Relaxed structures from a DFT study of these cases:
- trimethylaluminium adsorbed on a full inhibitor layer of butanethiol (bound by BuSH → C4H9S* + ½ H2; 6.1 per nm²) on bare Cu(111)
- the reaction [C4H9S]* + AlMe3 → Me* + [C4H9S]AlMe2 (AlMe3 = trimethylaluminium) at a full inhibitor layer of butanethiol (bound by BuSH → C4H9S* + ½ H2; 6.1 per nm²) on bare Cu(111)
- the reaction AlMe3 → C3H8Al* + H* (by C-H scission; AlMe3 = trimethylaluminium) at a full inhibitor layer of butanethiol (bound by BuSH → C4H9S* + ½ H2; 6.1 per nm²) on bare Cu(111)
- the reaction AlMe3 → AlMe2* + Me* (AlMe3 = trimethylaluminium) at a full inhibitor layer of butanethiol (bound by BuSH → C4H9S* + ½ H2; 6.1 per nm²) on bare Cu(111)
- trimethylaluminium adsorbed on a full inhibitor layer of butanethiol (bound by BuSH → C4H9S* + ½ H2; 6.1 per nm²), less one molecule per cell, on bare Cu(111)
- the reaction AlMe3 → AlMe2* + Me* (AlMe3 = trimethylaluminium) at a full inhibitor layer of butanethiol (bound by BuSH → C4H9S* + ½ H2; 6.1 per nm²), less one molecule per cell, on bare Cu(111)
- the reaction AlMe3 → C3H8Al* + H* (by C-H scission; AlMe3 = trimethylaluminium) at a full inhibitor layer of butanethiol (bound by BuSH → C4H9S* + ½ H2; 6.1 per nm²), less one molecule per cell, on bare Cu(111)
- the reaction [C4H9S]* + AlMe3 → Me* + [C4H9S]AlMe2 (AlMe3 = trimethylaluminium) at a full inhibitor layer of butanethiol (bound by BuSH → C4H9S* + ½ H2; 6.1 per nm²), less one molecule per cell, on bare Cu(111)

They can include metastable forms and reference structures, such as a clean host or a free molecule. Learned potentials proposed many of the starting structures, and made any amorphous part.

A slab (C33Cu108H75S8), relaxed in r2SCAN+rVV10 with the first 54 atoms held:
224
Lattice="13.0813 0 0 -6.5407 11.3288 0 0 0 32.5" pbc="T T F"
Cu 2.907 0 6
Cu 7.267 0 6
Cu 11.628 0 6
Cu 0.727 1.259 6
Cu 5.087 1.259 6
Cu 9.448 1.259 6
Cu -1.454 2.518 6
Cu 2.907 2.518 6
Cu 7.267 2.518 6
Cu 0.727 3.776 6
Cu 5.087 3.776 6
Cu 9.448 3.776 6
Cu -1.454 5.035 6
Cu 2.907 5.035 6
Cu 7.267 5.035 6
Cu -3.634 6.294 6
Cu 0.727 6.294 6
Cu 5.087 6.294 6
Cu -1.454 7.553 6
Cu 2.907 7.553 6
Cu 7.267 7.553 6
Cu -3.634 8.811 6
Cu 0.727 8.811 6
Cu 5.087 8.811 6
Cu -5.814 10.07 6
Cu -1.453 10.07 6
Cu 2.907 10.07 6
Cu 1.454 0 8.056
Cu 5.814 0 8.056
Cu 10.174 0 8.056
Cu -0.727 1.259 8.056
Cu 3.634 1.259 8.056
Cu 7.994 1.259 8.056
Cu 1.454 2.518 8.056
Cu 5.814 2.518 8.056
Cu 10.174 2.518 8.056
Cu -0.727 3.776 8.056
Cu 3.634 3.776 8.056
Cu 7.994 3.776 8.056
Cu -2.907 5.035 8.056
Cu 1.454 5.035 8.056
Cu 5.814 5.035 8.056
Cu -0.727 6.294 8.056
Cu 3.634 6.294 8.056
Cu 7.994 6.294 8.056
Cu -2.907 7.553 8.056
Cu 1.454 7.553 8.056
Cu 5.814 7.553 8.056
Cu -5.087 8.811 8.056
Cu -0.727 8.811 8.056
Cu 3.634 8.811 8.056
Cu -2.907 10.07 8.056
Cu 1.454 10.07 8.056
Cu 5.814 10.07 8.056
Cu 2.169 1.244 10.119
Cu 6.528 1.245 10.129
Cu 10.883 1.241 10.132
Cu 0 2.514 10.089
Cu 4.361 2.517 10.13
Cu 8.715 2.517 10.084
Cu 2.175 3.736 10.131
Cu -2.171 3.758 10.1
Cu 6.521 3.766 10.143
Cu -0.007 5.019 10.066
Cu 4.351 5.019 10.09
Cu 8.691 5.011 10.08
Cu -2.2 6.267 10.102
Cu 2.168 6.294 10.119
Cu 6.525 6.293 10.113
Cu -0.007 7.529 10.092
Cu 4.352 7.527 10.097
Cu 8.712 7.529 10.096
Cu -2.201 8.81 10.114
Cu 2.169 8.802 10.128
Cu 6.52 8.805 10.141
Cu -4.373 10.052 10.093
Cu -0.007 10.058 10.113
Cu 4.36 10.068 10.094
Cu -2.173 11.31 10.125
Cu 2.174 11.309 10.095
Cu 6.542 11.311 10.109
Cu 0.716 1.283 12.147
Cu 9.416 1.275 12.145
Cu -1.448 2.551 12.134
Cu 7.28 2.606 12.141
Cu 9.537 3.766 12.103
Cu -1.396 5.043 12.149
Cu 2.893 5.008 12.091
Cu 9.444 6.265 12.137
Cu -1.511 7.506 12.082
Cu 7.239 7.527 12.144
Cu 0.744 8.762 12.145
Cu 2.917 10.125 12.13
Cu -3.67 11.276 12.095
Cu 0.734 11.252 12.139
Cu 5.119 1.266 12.165
Cu 2.882 2.529 12.21
Cu 0.728 3.809 12.162
Cu 5.086 3.789 12.228
Cu 7.264 5.074 12.162
Cu 0.714 6.256 12.158
Cu 5.091 6.307 12.162
Cu 2.892 7.468 12.166
Cu -3.65 8.783 12.16
Cu 5.047 8.796 12.155
Cu -1.471 10.074 12.19
Cu 7.243 10.108 12.177
Cu 5.079 11.287 12.154
S 3.703 1.249 13.931
S 7.722 1.281 13.901
S 12.274 1.277 13.923
S 8.834 4.877 13.922
C 0.031 5.056 13.864
S -0.669 8.825 13.916
S 3.371 8.862 13.928
S 4.61 5.151 14.032
S -5.096 8.893 13.952
H 0.565 4.184 14.273
H -0.987 5.013 14.277
H 0.511 5.946 14.297
H -2.638 6.448 14.87
H 9.648 2.147 15.071
H 6.559 6.075 15.11
H 5.189 9.881 15.143
H 1.055 2.111 15.233
H 5.258 8.113 15.234
H 1.067 9.894 15.193
H 0.925 0.349 15.309
H 9.493 0.391 15.262
C 8.946 1.338 15.283
H 5.368 2.283 15.322
H 6.477 4.326 15.316
C 9.61 5.868 15.276
C 4.595 8.978 15.309
H -3.681 10.342 15.265
C 0.357 1.28 15.367
C 5.892 5.247 15.363
H -3.158 8.658 15.37
C -4.028 9.316 15.409
C 0.011 9.702 15.395
C 4.301 2.097 15.467
H 3.779 3.056 15.5
H -0.513 10.658 15.452
H 8.835 6.567 15.598
H -2.257 4.279 16.053
C 10.052 4.968 16.415
H 0.364 7.912 16.522
H 4.584 0.32 16.648
C 8.213 1.554 16.595
H -1.016 2.325 16.64
H 7.707 2.528 16.561
C -0.189 8.853 16.633
C 3.845 9.015 16.629
H 3.168 9.877 16.629
H 11.902 0.585 16.686
H 7.423 0.803 16.705
H 2.972 1.002 16.745
C 4.033 1.266 16.707
C -0.44 1.393 16.653
H 9.209 4.348 16.739
C 5.275 5.435 16.734
H 3.204 8.129 16.708
H 7.811 8.132 16.699
H -1.247 8.583 16.715
C -4.826 9.135 16.686
H -5.674 9.828 16.689
H 4.732 6.384 16.776
H 4.536 4.651 16.92
H -1.728 6.468 17.235
C -2.495 5.774 17.594
H 7.077 6.19 17.645
H 9.935 2.24 17.689
H 6.902 4.452 17.733
H 9.645 0.523 17.825
C 9.141 1.496 17.803
C 6.345 5.392 17.823
H 5.475 8.258 17.817
C 4.769 9.095 17.84
H 1.3 9.837 17.841
H 5.382 9.999 17.768
H 1.066 0.451 17.866
C 0.43 1.342 17.906
H 1.112 2.201 17.912
H 5.474 2.303 17.926
H -3.139 8.638 17.918
C -3.987 9.33 17.943
C 0.243 9.56 17.914
H -3.554 10.334 17.941
C 4.419 2.009 17.985
H 3.845 2.94 18.039
H -3.306 6.39 18.001
H -0.312 10.5 18.008
H -1.073 4.31 18.307
C -1.91 4.898 18.692
C 8.403 1.723 19.116
H 7.923 2.706 19.132
H 10.425 4.2 19.082
H 0.561 7.757 19.074
H 4.732 0.258 19.239
H 12.036 0.445 19.221
C -0.388 1.318 19.192
C 5.774 5.514 19.229
H 3.381 8.203 19.249
C 0.018 8.702 19.151
C -4.787 9.113 19.221
C 4.007 9.095 19.159
H 3.348 9.964 19.235
H 7.618 0.974 19.259
C 4.179 1.201 19.254
H -1.02 2.204 19.277
H 7.878 8.102 19.255
H -1.043 8.463 19.272
H -5.624 9.813 19.286
H 3.119 0.957 19.37
H 5.07 4.703 19.433
H 5.236 6.457 19.356
H -1.54 5.494 19.529
H 9.079 1.668 19.972
H 6.559 5.474 19.987
H 4.686 9.117 20.014
H 0.256 1.279 20.074
H 4.493 1.755 20.141
H -4.167 9.25 20.11
H 0.354 9.207 20.06

A molecule (AlC6H15S), relaxed in r2SCAN+rVV10:
23
AlC6H15S
C 2.204 0.794 0.871
C 1.211 1.897 1.215
C 0.477 2.46 0.001
C -0.295 1.434 -0.817
S -1.631 0.635 0.169
H 1.696 -0.094 0.488
H 2.916 1.123 0.11
H 2.773 0.488 1.75
H 1.735 2.719 1.712
H 0.477 1.518 1.931
H -0.21 3.247 0.325
H 1.202 2.932 -0.673
H 0.371 0.666 -1.211
H -0.778 1.919 -1.666
Al -1.419 -1.489 -0.279
C -0.029 -2.087 -1.511
H -0.078 -3.167 -1.669
H 0.977 -1.859 -1.15
H -0.121 -1.609 -2.49
C -2.678 -2.686 0.593
H -3.269 -3.239 -0.143
H -2.157 -3.437 1.194
H -3.376 -2.164 1.25

A slab (AlC35Cu108H81S8), relaxed in r2SCAN+rVV10 with the first 54 atoms held:
233
Lattice="13.0813 0 0 -6.5407 11.3288 0 0 0 30" pbc="T T F"
Cu 2.907 0 6
Cu 7.267 0 6
Cu 11.628 0 6
Cu 0.727 1.259 6
Cu 5.087 1.259 6
Cu 9.448 1.259 6
Cu -1.454 2.518 6
Cu 2.907 2.518 6
Cu 7.267 2.518 6
Cu 0.727 3.776 6
Cu 5.087 3.776 6
Cu 9.448 3.776 6
Cu -1.454 5.035 6
Cu 2.907 5.035 6
Cu 7.267 5.035 6
Cu -3.634 6.294 6
Cu 0.727 6.294 6
Cu 5.087 6.294 6
Cu -1.454 7.553 6
Cu 2.907 7.553 6
Cu 7.267 7.553 6
Cu -3.634 8.811 6
Cu 0.727 8.811 6
Cu 5.087 8.811 6
Cu -5.814 10.07 6
Cu -1.453 10.07 6
Cu 2.907 10.07 6
Cu 1.454 0 8.056
Cu 5.814 0 8.056
Cu 10.174 0 8.056
Cu -0.727 1.259 8.056
Cu 3.634 1.259 8.056
Cu 7.994 1.259 8.056
Cu 1.454 2.518 8.056
Cu 5.814 2.518 8.056
Cu 10.174 2.518 8.056
Cu -0.727 3.776 8.056
Cu 3.634 3.776 8.056
Cu 7.994 3.776 8.056
Cu -2.907 5.035 8.056
Cu 1.454 5.035 8.056
Cu 5.814 5.035 8.056
Cu -0.727 6.294 8.056
Cu 3.634 6.294 8.056
Cu 7.994 6.294 8.056
Cu -2.907 7.553 8.056
Cu 1.454 7.553 8.056
Cu 5.814 7.553 8.056
Cu -5.087 8.811 8.056
Cu -0.727 8.811 8.056
Cu 3.634 8.811 8.056
Cu -2.907 10.07 8.056
Cu 1.454 10.07 8.056
Cu 5.814 10.07 8.056
Cu 2.172 1.243 10.13
Cu 6.538 1.243 10.124
Cu 10.886 1.236 10.127
Cu -0.006 2.498 10.077
Cu 4.361 2.522 10.114
Cu 8.72 2.52 10.102
Cu 2.183 3.745 10.095
Cu 6.514 3.747 10.117
Cu 10.887 3.753 10.089
Cu -0.03 5.021 10.094
Cu 4.361 5.021 10.115
Cu 8.718 5.021 10.098
Cu -2.195 6.293 10.092
Cu 2.184 6.304 10.102
Cu 6.507 6.3 10.128
Cu -0.008 7.545 10.071
Cu 4.356 7.517 10.128
Cu 8.716 7.518 10.1
Cu -2.191 8.806 10.129
Cu 2.172 8.795 10.129
Cu 6.54 8.8 10.122
Cu -4.363 10.058 10.082
Cu 0 10.062 10.108
Cu 4.367 10.058 10.101
Cu -2.172 11.311 10.096
Cu 2.181 11.313 10.087
Cu 6.538 11.308 10.11
Cu 5.127 1.273 12.125
Cu 9.444 1.258 12.145
Cu -1.457 2.558 12.105
Cu 0.718 3.789 12.099
Cu -1.451 5.023 12.136
Cu 2.863 5.033 12.08
Cu 7.274 5.026 12.064
Cu 0.723 6.259 12.089
Cu -1.44 7.484 12.122
Cu -3.628 8.774 12.128
Cu 5.135 8.758 12.127
Cu -5.807 10.104 12.139
Cu 2.889 10.094 12.104
Cu -3.64 11.247 12.107
Cu 0.739 11.262 12.141
Cu 0.741 1.274 12.155
Cu 2.896 2.566 12.169
Cu 7.264 2.603 12.152
Cu 9.469 3.748 12.177
Cu -3.61 6.298 12.178
Cu 7.262 7.446 12.171
Cu 2.888 7.49 12.221
Cu 0.738 8.763 12.15
Cu -1.456 10.105 12.172
Cu 5.066 11.256 12.177
Cu 5.074 3.786 12.255
Cu 5.063 6.239 12.282
S 3.673 1.138 13.846
S 12.343 1.178 13.89
S 7.895 1.285 13.882
S 7.96 8.767 13.89
S -0.718 8.865 13.909
S 3.758 8.868 13.886
S 9.853 5.029 14.029
H 1.209 4.077 14.132
S 4.843 4.925 14.31
H 1.836 6.898 14.734
H 1.808 2.566 14.836
H -1.089 4.241 14.862
H 7.08 4.243 14.904
H 6.908 6.004 14.947
H -1.221 6.009 14.974
C 1.576 3.601 15.062
C -1.745 5.065 15.146
H 9.718 2.113 15.216
C 6.442 5.061 15.249
H -3.424 7.7 15.209
H 5.715 8.524 15.246
H -3.249 9.464 15.222
H 0.523 10.432 15.235
H 9.557 0.348 15.33
H 5.443 0.454 15.299
H 1.126 0.575 15.293
C -3.963 8.644 15.33
H 1.229 8.811 15.3
C 0.046 0.457 15.403
C 4.666 1.212 15.403
C 9.009 1.294 15.36
H 5.141 2.197 15.4
C 4.648 8.399 15.442
C 0.301 9.372 15.367
H 6.356 10.72 15.372
H 4.438 7.335 15.561
H 0.719 3.622 15.745
C 1.951 6.558 15.769
Al 2.858 4.827 15.893
H 0.939 6.372 16.148
H 2.363 7.378 16.354
H 3.296 0.032 16.567
C 3.817 0.995 16.641
C 8.196 1.45 16.633
H -0.288 2.206 16.59
H 7.664 2.407 16.611
C -2.242 4.935 16.575
H -0.862 8.055 16.593
C -4.726 8.707 16.638
C -0.453 9.07 16.646
C 4.179 9.201 16.644
H 3.09 9.314 16.618
H 4.589 10.214 16.598
H 7.423 0.677 16.671
H 11.514 1.019 16.702
C -0.481 1.132 16.653
H 3.044 1.768 16.698
H 10.341 3.965 16.689
C 6.187 5.001 16.739
H -3.017 5.689 16.746
H 7.598 7.916 16.656
H -5.271 9.654 16.699
H -1.315 9.739 16.724
H 5.677 4.063 16.977
H 5.484 5.794 17.014
H 8.108 4.297 17.435
H 7.969 6.035 17.384
H -0.386 4.331 17.507
H -0.677 6.053 17.55
C 7.418 5.123 17.628
C -1.17 5.081 17.65
H 1.245 0.591 17.816
C 3.227 4.399 17.798
H -3.226 7.652 17.773
H 1.225 8.45 17.826
H -3.077 9.389 17.831
H 5.414 0.223 17.863
H 9.59 0.394 17.878
C 0.156 0.577 17.923
C 4.666 1.021 17.91
C 9.061 1.354 17.886
H 5.237 1.956 17.945
H 9.836 2.128 17.854
C -3.809 8.577 17.851
C 0.419 9.187 17.894
H 0.904 10.17 17.916
H 3.84 3.533 18.042
H 4.148 7.525 17.982
H 5.671 8.393 17.975
C 4.584 8.53 17.955
H 6.415 10.854 18.041
H 2.228 4.205 18.217
H 3.635 5.248 18.354
C -1.766 4.952 19.047
H 0.085 2.403 19.087
C 7.012 5.137 19.097
C 3.838 0.878 19.18
C -0.241 1.362 19.166
C 8.261 1.485 19.174
H 7.751 2.449 19.221
H -2.252 3.981 19.178
H -2.523 5.723 19.22
H 7.807 7.781 19.24
H -0.847 7.986 19.18
C -4.563 8.606 19.173
C -0.364 8.967 19.183
C 4.139 9.309 19.187
H 3.053 9.429 19.202
H 4.58 10.308 19.207
H -3.255 11.263 19.187
H 7.5 0.705 19.251
H 11.755 1.366 19.302
H 3.11 1.688 19.266
H 6.372 5.997 19.315
H -5.125 9.537 19.284
H -1.147 9.718 19.31
H 6.435 4.244 19.352
H -1.003 5.05 19.822
H 7.878 5.182 19.76
H -3.879 8.527 20.02
H 0.208 0.94 20.067
H 4.47 0.9 20.07
H 8.907 1.407 20.051
H 4.432 8.798 20.106
H 0.289 9.014 20.057

A slab (AlC35Cu108H81S8), relaxed in r2SCAN+rVV10 with the first 54 atoms held:
233
Lattice="13.0813 0 0 -6.5407 11.3288 0 0 0 30" pbc="T T F"
Cu 2.907 0 6
Cu 7.267 0 6
Cu 11.628 0 6
Cu 0.727 1.259 6
Cu 5.087 1.259 6
Cu 9.448 1.259 6
Cu -1.454 2.518 6
Cu 2.907 2.518 6
Cu 7.267 2.518 6
Cu 0.727 3.776 6
Cu 5.087 3.776 6
Cu 9.448 3.776 6
Cu -1.454 5.035 6
Cu 2.907 5.035 6
Cu 7.267 5.035 6
Cu -3.634 6.294 6
Cu 0.727 6.294 6
Cu 5.087 6.294 6
Cu -1.454 7.553 6
Cu 2.907 7.553 6
Cu 7.267 7.553 6
Cu -3.634 8.811 6
Cu 0.727 8.811 6
Cu 5.087 8.811 6
Cu -5.814 10.07 6
Cu -1.453 10.07 6
Cu 2.907 10.07 6
Cu 1.454 0 8.056
Cu 5.814 0 8.056
Cu 10.174 0 8.056
Cu -0.727 1.259 8.056
Cu 3.634 1.259 8.056
Cu 7.994 1.259 8.056
Cu 1.454 2.518 8.056
Cu 5.814 2.518 8.056
Cu 10.174 2.518 8.056
Cu -0.727 3.776 8.056
Cu 3.634 3.776 8.056
Cu 7.994 3.776 8.056
Cu -2.907 5.035 8.056
Cu 1.454 5.035 8.056
Cu 5.814 5.035 8.056
Cu -0.727 6.294 8.056
Cu 3.634 6.294 8.056
Cu 7.994 6.294 8.056
Cu -2.907 7.553 8.056
Cu 1.454 7.553 8.056
Cu 5.814 7.553 8.056
Cu -5.087 8.811 8.056
Cu -0.727 8.811 8.056
Cu 3.634 8.811 8.056
Cu -2.907 10.07 8.056
Cu 1.454 10.07 8.056
Cu 5.814 10.07 8.056
Cu 2.171 1.246 10.133
Cu 6.541 1.244 10.121
Cu 10.887 1.237 10.128
Cu -0.005 2.498 10.078
Cu 4.36 2.526 10.113
Cu 8.722 2.523 10.106
Cu 2.182 3.749 10.094
Cu 6.515 3.746 10.118
Cu 10.887 3.754 10.089
Cu -0.027 5.024 10.089
Cu 4.362 5.022 10.116
Cu 8.719 5.024 10.099
Cu -2.196 6.296 10.094
Cu 2.185 6.309 10.102
Cu 6.507 6.299 10.126
Cu -0.009 7.548 10.072
Cu 4.358 7.518 10.131
Cu 8.717 7.52 10.102
Cu -2.193 8.808 10.132
Cu 2.172 8.798 10.129
Cu 6.541 8.802 10.124
Cu -4.362 10.062 10.088
Cu -0.001 10.065 10.107
Cu 4.369 10.059 10.102
Cu -2.175 11.315 10.097
Cu 2.182 11.316 10.086
Cu 6.54 11.309 10.114
Cu 5.135 1.279 12.119
Cu 9.444 1.26 12.149
Cu -1.455 2.559 12.104
Cu 0.719 3.794 12.098
Cu -1.444 5.024 12.124
Cu 2.862 5.039 12.081
Cu 7.272 5.023 12.064
Cu 0.724 6.263 12.089
Cu -1.442 7.485 12.125
Cu -3.634 8.776 12.134
Cu 5.134 8.759 12.133
Cu -5.805 10.104 12.149
Cu 2.889 10.095 12.102
Cu -3.644 11.256 12.119
Cu 0.741 11.262 12.139
Cu 0.74 1.275 12.161
Cu 2.893 2.574 12.167
Cu 7.27 2.603 12.155
Cu 9.476 3.753 12.185
Cu -3.605 6.293 12.186
Cu 7.261 7.44 12.163
Cu 2.889 7.498 12.223
Cu 0.733 8.766 12.151
Cu -1.461 10.113 12.167
Cu 5.066 11.258 12.179
Cu 5.073 3.787 12.258
Cu 5.061 6.239 12.286
S 3.696 1.158 13.84
S 12.338 1.174 13.894
S 7.887 1.276 13.887
S 7.932 8.746 13.893
S -0.736 8.871 13.903
S 3.754 8.874 13.893
S 9.796 5.026 14.048
H 1.214 3.945 14.119
S 4.829 4.922 14.311
H 1.796 6.854 14.674
H -1.129 4.221 14.83
H 1.821 2.501 14.935
H 7.065 4.238 14.9
H -1.247 5.99 14.948
H 6.892 5.998 14.957
C 1.574 3.547 15.089
C -1.775 5.048 15.126
H 9.713 2.098 15.219
H -3.43 7.694 15.197
H -3.28 9.461 15.221
H 0.514 10.422 15.236
H 9.558 0.331 15.321
H 1.112 0.505 15.282
H 5.442 0.461 15.313
C 6.427 5.053 15.252
H 5.703 8.518 15.261
C -3.981 8.63 15.325
H 1.208 8.795 15.295
C 0.029 0.416 15.397
C 4.666 1.22 15.413
C 9.008 1.276 15.36
H 5.145 2.204 15.418
C 4.636 8.39 15.45
C 0.284 9.363 15.364
H 6.31 10.686 15.358
H 4.429 7.324 15.558
C 1.92 6.539 15.717
H 0.706 3.6 15.756
Al 2.837 4.817 15.882
H 0.911 6.365 16.11
H 2.34 7.374 16.275
H 3.286 0.04 16.564
C 3.809 1.002 16.644
C 8.198 1.42 16.636
H -0.253 2.163 16.599
H 7.659 2.374 16.62
C -2.246 4.92 16.566
H -0.9 8.056 16.582
C -4.741 8.673 16.637
C -0.473 9.063 16.643
H 3.071 9.288 16.628
H 4.565 10.196 16.619
H 7.431 0.642 16.674
H 11.517 1.01 16.704
C -0.475 1.095 16.654
H 3.037 1.776 16.701
H 10.338 3.95 16.688
C 6.174 4.979 16.742
H -3.017 5.674 16.75
H 7.607 7.859 16.658
C 4.16 9.18 16.656
H -5.315 9.602 16.698
H -1.324 9.746 16.728
H 5.664 4.039 16.972
H 5.472 5.771 17.026
H 8.096 4.267 17.426
H 7.96 6.005 17.393
H -0.376 4.315 17.47
H -0.667 6.037 17.518
C -1.158 5.064 17.625
C 7.407 5.091 17.629
H 1.236 0.502 17.815
C 3.209 4.415 17.793
H -3.203 7.667 17.767
H 1.196 8.405 17.812
C -3.816 8.573 17.846
H -3.112 9.409 17.823
H 5.396 0.222 17.874
H 9.606 0.374 17.874
C 0.147 0.516 17.921
C 4.651 1.023 17.918
C 9.066 1.327 17.888
H 9.832 2.111 17.859
C 0.405 9.157 17.888
H 0.909 10.129 17.914
H 5.226 1.955 17.954
H 3.831 3.556 18.04
H 4.129 7.495 17.981
H 5.651 8.366 17.986
C 4.563 8.501 17.964
H 6.379 10.799 18.033
H 2.212 4.214 18.214
H 3.611 5.269 18.347
C -1.732 4.934 19.03
H 0.119 2.337 19.092
C 7.004 5.092 19.099
H 7.515 0.652 19.25
C 3.817 0.886 19.184
C -0.232 1.305 19.166
C 8.266 1.442 19.177
H 7.744 2.399 19.23
H -2.211 3.96 19.17
H -2.492 5.7 19.213
H 7.838 7.724 19.243
H -0.884 7.975 19.17
C -4.566 8.577 19.171
C -0.377 8.944 19.178
C 4.112 9.269 19.2
H 3.026 9.394 19.208
H 4.557 10.266 19.236
H -3.284 11.276 19.189
H 11.765 1.334 19.301
H 3.097 1.704 19.267
H 6.426 4.197 19.345
H 6.367 5.951 19.326
H -5.165 9.485 19.282
H -1.143 9.712 19.314
H -0.959 5.038 19.794
H 7.872 5.128 19.761
H -3.876 8.528 20.017
H 0.205 0.868 20.067
H 4.446 0.902 20.077
H 8.913 1.366 20.054
H 4.395 8.746 20.116
H 0.279 8.969 20.05
